Relaxed surfaces of Mg3N18Zr7Li12Hf2 (C2/m)

Miller indices refer to the conventional cell with roughly a = 5.6 Å, b = 9.7 Å, c = 16.1 Å, beta = 96.7°. A slab's termination, or an adsorbate's site, needn't be the most stable one. Unless it was free, the lattice is the bulk crystal's, which may come from another functional.

A (001) slab (2 Hf, 12 Li, 3 Mg, 18 N and 7 Zr atoms), relaxed in r2SCAN with the first 15 atoms held:
42
Lattice="5.6257 0 0 2.8129 4.8719 0 0 0 29.7283" pbc="T T F"
Li 5.624 0.002 12.932
Li 2.812 1.622 12.932
Li 5.628 3.248 12.932
N 1.875 0 13.806
N 4.688 1.624 13.806
N 1.876 3.248 13.806
Zr 3.75 0.001 15.027
Zr 6.563 1.624 15.027
Zr 3.75 3.248 15.025
N 0 0 16.239
N 2.813 1.624 16.239
N 5.626 3.248 16.239
Mg 1.875 0 17.58
Mg 4.688 1.624 17.58
Mg 1.875 3.248 17.58
Li 5.625 0.001 7.5
Li 2.813 1.624 7.5
Li 5.626 3.248 7.5
N 1.881 0.01 8.379
N 4.694 1.614 8.379
N 7.489 3.248 8.379
Hf 3.75 0 9.584
Hf 0.938 1.624 9.584
Zr 3.75 3.248 9.579
N 5.619 0.011 10.79
N 2.806 1.613 10.79
N 5.638 3.248 10.79
Li 4.687 1.626 11.665
Li 1.877 3.248 11.665
Li 4.687 4.871 11.665
N 3.75 0.001 18.92
N 6.563 1.624 18.92
N 3.75 3.248 18.92
Zr 0 0 20.135
Zr 2.813 1.624 20.134
Zr 5.626 3.248 20.134
N 1.875 0 21.351
N 4.688 1.624 21.351
N 1.875 3.248 21.351
Li 3.75 0 22.226
Li 0.937 1.624 22.226
Li 3.75 3.248 22.226

A (11-1) slab (6 Hf, 36 Li, 9 Mg, 54 N and 21 Zr atoms), relaxed in r2SCAN:
126
Lattice="5.6257 0 0 -1.8751 16.3206 0 0 0 29.235" pbc="T T F"
Li -0.008 6.174 7.143
Li 1.841 8.714 7.056
N 0.558 4.422 7.501
Li 3.015 11.843 7.565
Zr 2.234 3.212 7.865
N 2.93 9.946 7.998
N 3.998 2.019 8.128
N 0.712 7.747 8.259
Hf -0.971 8.939 8.505
Mg 0.084 0.795 8.557
Li 1.576 5.813 8.654
N 0.005 15.695 8.667
N 3.491 13.215 8.947
Zr 1.776 14.588 8.919
Zr 5.013 3.678 9.012
N 3.031 4.603 9.089
Li -0.195 12.329 9.053
N 1.172 2.347 9.474
Li 3.637 11.222 9.555
N -0.084 10.346 9.655
Mg 2.925 1.051 9.826
Zr 1.862 9.155 9.761
N 3.776 8.018 10.09
N 2.756 15.966 10.081
Li 0.057 7.007 10.166
Zr -0.985 14.761 10.246
Li 3.771 5.926 10.318
N 0.863 13.57 10.49
N 0.126 5.028 10.682
Li 2.7 12.77 10.772
Zr 2.019 3.824 10.915
Li 0.887 11.501 10.992
N 2.75 10.633 11.199
N 3.812 2.587 11.283
Mg 0.011 1.339 11.545
Hf -0.935 9.441 11.514
N 0.942 8.276 11.646
N -0.057 16.268 11.722
Li 2.823 7.401 11.819
Zr 1.826 15.141 12.037
Li 0.977 6.177 12.081
N 2.876 5.347 12.245
N 3.67 13.894 12.191
Li -0.074 13.069 12.334
Zr 4.76 4.128 12.408
Li 3.695 11.84 12.6
N 1.001 2.937 12.748
N -0.012 10.957 12.773
Mg 2.824 1.638 13.04
Hf 1.87 9.78 13.013
N 4.64 0.283 13.295
N 3.748 8.59 13.255
Li 0.046 7.705 13.451
Zr -0.977 15.424 13.554
Li 3.806 6.487 13.67
N 0.895 14.213 13.763
N 0.067 5.663 13.863
Li 2.779 13.39 13.953
Zr 1.926 4.444 14.059
Li 0.924 12.155 14.197
N 3.786 3.275 14.367
N 2.796 11.272 14.376
Mg 0 1.939 14.617
Zr -0.937 10.099 14.617
N 1.84 0.603 14.868
N 0.954 8.927 14.859
Li 2.827 8.043 15.038
Zr 1.825 15.755 15.176
Li 0.971 6.809 15.282
N 3.684 14.536 15.372
N 2.856 5.985 15.472
Li -0.055 13.711 15.565
Zr 4.728 4.774 15.681
Li 3.705 12.494 15.783
N 0.986 3.595 15.94
N 0.003 11.608 15.98
Mg 2.802 2.24 16.195
Hf 1.88 10.419 16.222
N 4.625 0.941 16.487
N 3.763 9.241 16.462
Li 0.056 8.359 16.635
Zr -1.01 16.071 16.827
Li 3.825 7.13 16.901
N 0.081 6.305 17.044
N 0.874 14.852 16.99
Zr 1.925 5.058 17.198
Li 2.774 14.022 17.154
Li 0.928 12.797 17.416
N 3.808 3.931 17.513
N 2.809 11.923 17.589
Mg -0.01 2.539 17.69
Hf -0.94 10.758 17.721
N 1.814 1.29 17.952
N 1 9.566 18.036
Li 2.863 8.697 18.243
Zr 3.607 0.054 18.32
Li 1.05 7.428 18.463
N 3.624 15.17 18.553
N 2.888 6.629 18.745
Li -0.02 14.273 18.917
Zr 4.736 5.438 18.989
N -0.026 12.181 19.145
Li 3.694 13.191 19.069
N 0.994 4.232 19.154
Mg 2.701 2.827 19.409
Zr 1.889 11.044 19.474
N 3.835 9.853 19.58
Li 0.113 8.976 19.68
N 4.454 1.531 19.761
N 0.72 15.596 20.146
Zr 0.612 0.2 20.222
Li 3.946 7.869 20.182
Zr 1.974 5.61 20.316
N 0.26 6.984 20.288
N 3.745 4.503 20.568
Li 2.175 14.386 20.581
Mg -0.083 3.083 20.678
Hf -0.904 11.26 20.73
N 3.039 12.452 20.975
N 1.628 1.859 21.107
N 0.821 10.253 21.237
Zr 3.392 0.666 21.37
Li 0.736 8.356 21.67
N 3.193 15.777 21.734
Li 3.759 14.025 22.091
Li 1.91 11.484 22.179

A (021) slab (6 Hf, 36 Li, 9 Mg, 54 N and 21 Zr atoms), relaxed in r2SCAN with the first 48 atoms held:
126
Lattice="5.6256 0 0 -0.9373 16.7198 0 0 0 28.8131" pbc="T T F"
N 4.688 4.596 11.77
Li 0.001 9.443 11.992
Li 2.815 15.113 11.962
Mg 2.813 3.312 12.161
Li 4.689 13.902 12.331
Li 1.876 8.231 12.358
N 0.937 2.029 12.552
N 0 7.396 12.615
N 2.825 13.063 12.586
Zr 4.688 0.87 12.905
Zr 0.938 11.909 12.938
Zr 3.75 6.229 12.97
N 1.876 5.069 13.323
N 4.676 10.755 13.289
N 1.875 16.422 13.26
Li 2.812 9.916 13.545
Li -0.001 15.587 13.517
Mg 0 3.786 13.715
Li 4.686 8.705 13.914
Li 1.875 14.375 13.883
N 3.75 2.502 14.105
N -0.006 13.54 14.15
N 2.813 7.869 14.168
Zr 1.875 1.343 14.459
Zr 0.937 6.704 14.523
Hf 3.751 12.382 14.491
N 0 0.176 14.814
N 4.688 5.542 14.877
N 1.881 11.231 14.853
Li 0.001 10.389 15.097
Li 2.812 16.059 15.067
Mg 2.813 4.259 15.268
Li 4.688 14.848 15.439
Li 1.876 9.179 15.469
N 0.937 2.976 15.659
N 0 8.342 15.722
N 2.807 14.007 15.683
Zr 4.688 1.814 16.013
Hf 0.938 12.855 16.045
Zr 3.75 7.175 16.077
N 2.813 0.649 16.368
N 1.876 6.016 16.431
N 4.694 11.698 16.386
Li 0.002 16.532 16.622
Li 2.813 10.863 16.653
Mg 0 4.732 16.821
Li 4.689 9.651 17.019
Li 1.876 15.321 16.991
Li 0.967 10.269 7.042
Li 3.683 4.472 7.105
Li 2.533 7.655 7.738
Li -0.182 13.358 7.713
Mg 5.257 1.92 7.879
N 2.618 5.776 7.865
N -0.158 11.492 7.851
N 3.646 0.735 8.055
N 1.991 9.39 8.382
Zr 0.998 16.292 8.403
Zr 0.844 4.998 8.514
Zr 3.706 10.642 8.483
N -0.745 15.074 8.534
N 4.715 3.704 8.557
Li 3.338 13.815 8.898
Li 0.397 8.313 8.992
Mg 2.863 2.371 9.272
N 0.947 1.113 9.366
N -0.069 6.463 9.548
N 2.764 12.095 9.549
Hf 0.849 11.104 9.734
Zr 3.789 16.494 9.71
Zr 3.631 5.462 9.751
N 1.817 4.131 10.146
N 4.676 9.808 10.136
N 1.89 15.457 10.077
Li 2.662 8.842 10.278
Li -0.009 14.461 10.284
Mg -0.051 2.91 10.702
Li 4.63 7.822 10.808
Li 1.888 13.433 10.772
N 3.732 1.578 11.026
N 0.023 12.57 11.031
N 2.817 6.914 11.059
Zr 1.878 0.398 11.449
Hf 3.718 11.433 11.443
Zr 0.9 5.813 11.494
N 1.866 10.265 11.692
N 4.699 15.939 11.664
N 3.756 3.423 17.133
N 2.813 8.83 17.204
N 0.029 14.487 17.228
Zr 1.916 2.242 17.539
Zr 0.988 7.684 17.594
Zr 3.797 13.313 17.564
N 0.006 1.104 17.846
N 4.687 6.435 17.913
N 1.843 12.199 17.908
Li 3.827 0.245 18.184
Li 0.046 11.285 18.212
Mg 2.869 5.175 18.377
Li 1.984 10.242 18.71
Li -0.77 15.94 18.699
N 1.032 3.883 18.802
N 0.022 9.306 18.914
N 2.842 14.948 18.853
Zr 4.827 2.627 19.302
Hf 1.045 13.645 19.279
N 2.879 1.583 19.425
N 1.842 6.968 19.434
Zr 3.795 8.091 19.411
N 4.747 12.665 19.442
Mg -0.148 5.656 19.729
Li 4.349 10.78 20.047
Li 1.479 16.469 20.008
N 3.787 4.259 20.226
Zr 2.029 3.115 20.464
N 2.729 9.656 20.454
Hf 3.811 14.122 20.481
Zr 0.987 8.397 20.589
N -0.123 15.368 20.6
N 4.93 7.301 20.906
N 2.058 13.28 21.11
N 0.22 2.337 21.15
Li 2.22 11.381 21.236
Li 0.303 0.436 21.264
Li 4.767 3.762 21.816
Li 0.916 14.483 21.947

A (111) slab (6 Hf, 36 Li, 9 Mg, 54 N and 21 Zr atoms), relaxed in r2SCAN with the first 58 atoms held:
126
Lattice="5.6257 0 0 -1.8751 17.2631 0 0 0 29.5556" pbc="T T F"
Hf 1.875 3.743 11.769
Mg 3.75 12.374 11.769
N 0.938 8.267 11.854
Li 0.94 0.029 12.014
N 0.006 4.865 12.214
Zr -0.937 9.397 12.313
N 1.875 13.617 12.274
Li 2.814 1.202 12.49
Li 3.751 5.672 12.554
Zr 0 14.74 12.731
N 0.95 2.014 12.82
N 2.813 10.52 12.77
Li 0.001 6.846 13.028
N 3.751 15.871 13.189
Zr 4.688 3.132 13.274
Mg 0.938 11.763 13.274
N 3.751 7.655 13.359
Li 1.874 16.68 13.52
N 2.801 4.25 13.728
Zr 1.876 8.786 13.818
N -0.937 13.006 13.779
Li 0 0.591 13.994
Li 0.937 5.062 14.058
Zr 2.813 14.129 14.235
N 3.745 1.398 14.334
N 0 9.909 14.274
Li 2.811 6.235 14.534
N 0.938 15.26 14.694
Hf 1.875 2.52 14.779
Mg 3.751 11.152 14.779
N 0.937 7.044 14.863
Li -0.938 16.07 15.021
N 0.006 3.635 15.243
Zr 4.688 8.173 15.321
N 1.876 12.395 15.283
Li 0.937 17.242 15.5
Li 3.751 4.451 15.562
Zr 0 13.52 15.741
N 0.932 0.795 15.82
N 2.813 9.298 15.779
Li 0.001 5.623 16.041
N 3.751 14.649 16.199
Hf 4.688 1.909 16.283
Mg 0.938 10.541 16.283
N 3.751 6.433 16.368
Li 1.878 15.458 16.528
N 2.819 3.031 16.728
Zr 1.876 7.564 16.827
N -0.937 11.784 16.788
Li 3.752 16.631 17.004
Li 0.938 3.839 17.068
Zr 2.813 12.907 17.245
N 3.763 0.18 17.334
N 0 8.687 17.283
Li 2.814 5.013 17.542
N 0.938 14.038 17.703
Zr 1.875 1.298 17.788
Mg 3.751 9.93 17.788
Li 3.448 2.067 7.496
Li 4.722 5.285 7.619
N -1.279 15.238 7.943
Li 0.983 7.766 8.158
N 3.665 3.867 8.306
Zr 2.679 16.351 8.343
N 2.875 0.473 8.598
Li 1.033 1.285 8.919
Zr 1.906 4.803 8.935
N 0.638 9.432 8.907
N 0.208 6.029 8.988
Mg 3.518 13.607 9.005
Zr -1.044 10.497 9.417
N 1.826 14.824 9.37
Li 2.884 2.353 9.544
Zr -0.14 15.848 9.496
N 0.991 3.212 9.843
N 2.852 11.788 9.753
Li -0.408 7.861 9.855
N 3.691 17.095 10.067
Hf 4.694 4.351 10.182
N 3.717 8.969 10.374
Mg 1.057 12.959 10.415
Li 3.696 0.586 10.471
Zr 1.766 9.926 10.569
N 2.806 5.403 10.696
N -0.927 14.203 10.776
Li -0.023 1.789 10.952
Li 0.96 6.365 11.013
N -0.034 11.15 11.159
N 3.786 2.646 11.281
Zr 2.75 15.409 11.32
Li 2.888 7.449 11.352
N 0.955 16.499 11.753
N 0.921 5.805 17.805
Zr 4.751 6.895 18.239
Li -1.011 14.854 18.207
N -0.053 2.396 18.274
N 1.91 11.154 18.399
Li 3.77 3.253 18.61
Li 0.921 15.931 18.552
N 2.803 8.1 18.782
N -0.931 16.892 18.878
Zr 0.111 12.378 18.99
Li 0.051 4.454 19.085
Mg 0.819 9.344 19.143
N 3.785 13.336 19.186
Hf 4.683 0.692 19.385
N 3.81 5.207 19.49
N 2.76 1.824 19.734
Li 2.293 14.447 19.73
N -0.977 10.514 19.805
Li 0.864 2.689 20.016
Zr 2.015 6.453 20.061
Zr 2.92 11.807 20.142
N 0.049 7.477 20.188
Hf 1.843 0.239 20.608
Li 2.717 3.752 20.647
Mg 3.983 8.695 20.554
N 1.644 16.282 20.582
N 1.239 12.875 20.651
N 0.874 4.563 20.96
Zr 4.822 5.95 21.215
N 0.106 1.159 21.257
Li 0.855 14.541 21.393
N 3.153 7.063 21.614
Li 2.775 17.018 21.948
Li 0.318 2.961 22.071
